Relaxed point defects in ZnMo2O7 (P21/c)

Each is one defect in a periodic cell, named by the atoms that it adds and removes. Nearby atoms may have rearranged, and its site needn't be the most stable one. Unless it was free, the lattice is the bulk crystal's, which may come from another functional.

One O vacancy (Mo16O55Zn8), relaxed in r2SCAN:
79
Lattice="8.1245 -5.693 0.0241 8.1245 5.693 0.0241 -14.4418 0 13.4894" pbc="T T T"
O 8.685 -3.494 0.812
O 8.821 2.11 0.932
O 5.941 -0.564 0.963
O 14.171 -0.554 1.048
O 5.845 -3.483 1.17
Zn 7.336 -2.02 1.211
O 5.88 2.239 1.277
Zn 7.382 3.581 1.278
O 8.921 -0.695 1.435
O 0.822 -0.804 1.5
Mo 1.489 0.785 1.471
O 11.532 0.772 1.592
O 3.431 0.816 1.775
Mo 9.664 0.817 1.835
Mo 5.253 -4.936 1.877
Mo 5.241 0.756 1.918
O 7.291 -2.119 3.232
O 1.023 1.363 3.264
O 7.451 3.393 3.304
O 3.856 4.122 3.268
O 3.751 -1.951 3.403
O -2.353 0.744 3.518
O 9.389 1.116 3.488
O 5.754 0.568 3.586
Mo 0.106 2.597 4.293
Mo 3.42 3.768 4.878
Mo -0.255 -2.298 4.95
O 1.569 3.638 4.964
Mo 3.475 -2.12 5.065
O 1.586 -2.176 5.272
O 4.105 2.229 5.326
O 4.258 -3.585 5.546
Zn 5.469 0.839 5.516
O -0.99 -0.887 5.621
Zn -2.39 0.667 5.567
O -0.777 1.915 5.654
O 7.111 2.009 5.769
O -3.932 -0.656 5.87
O 4.303 -0.748 5.878
O 5.686 0.703 7.646
O -2.425 0.751 7.698
O 2.882 -2.17 7.826
O 2.761 3.518 7.788
O -2.417 -2.148 7.972
Zn -3.917 -0.714 7.951
O -5.374 0.734 7.985
O 2.778 0.72 7.956
Zn 4.263 -0.7 8.086
O -2.382 3.578 8.225
O 0.249 -3.5 8.278
O 0.223 2.099 8.443
Mo -1.629 -3.613 8.45
Mo -1.648 2.054 8.633
Mo -6.044 2.192 8.619
Mo 2.078 2.152 8.634
O -3.826 -0.687 9.965
O -1.932 -3.806 10.109
O 0.497 -1.024 10.125
O -7.676 -0.784 10.086
O 4.125 -0.499 10.164
O -5.591 -3.449 10.279
O -1.987 1.751 10.271
O -5.662 2.262 10.304
Mo -3.459 -0.728 11.658
Mo 0.24 -0.726 11.78
Mo -7.95 -0.603 11.755
Mo -3.541 5.017 11.801
O -1.631 -0.732 12.026
O -9.837 -0.626 11.957
O 0.944 0.824 12.116
O -7.233 0.906 12.214
Zn -5.716 -3.457 12.281
O -4.104 -2.196 12.303
Zn -5.633 2.138 12.323
O -4.076 3.484 12.365
O -7.083 -1.942 12.54
O -4.281 0.593 12.464
O -6.972 3.707 12.634
O -12.437 0.568 12.819
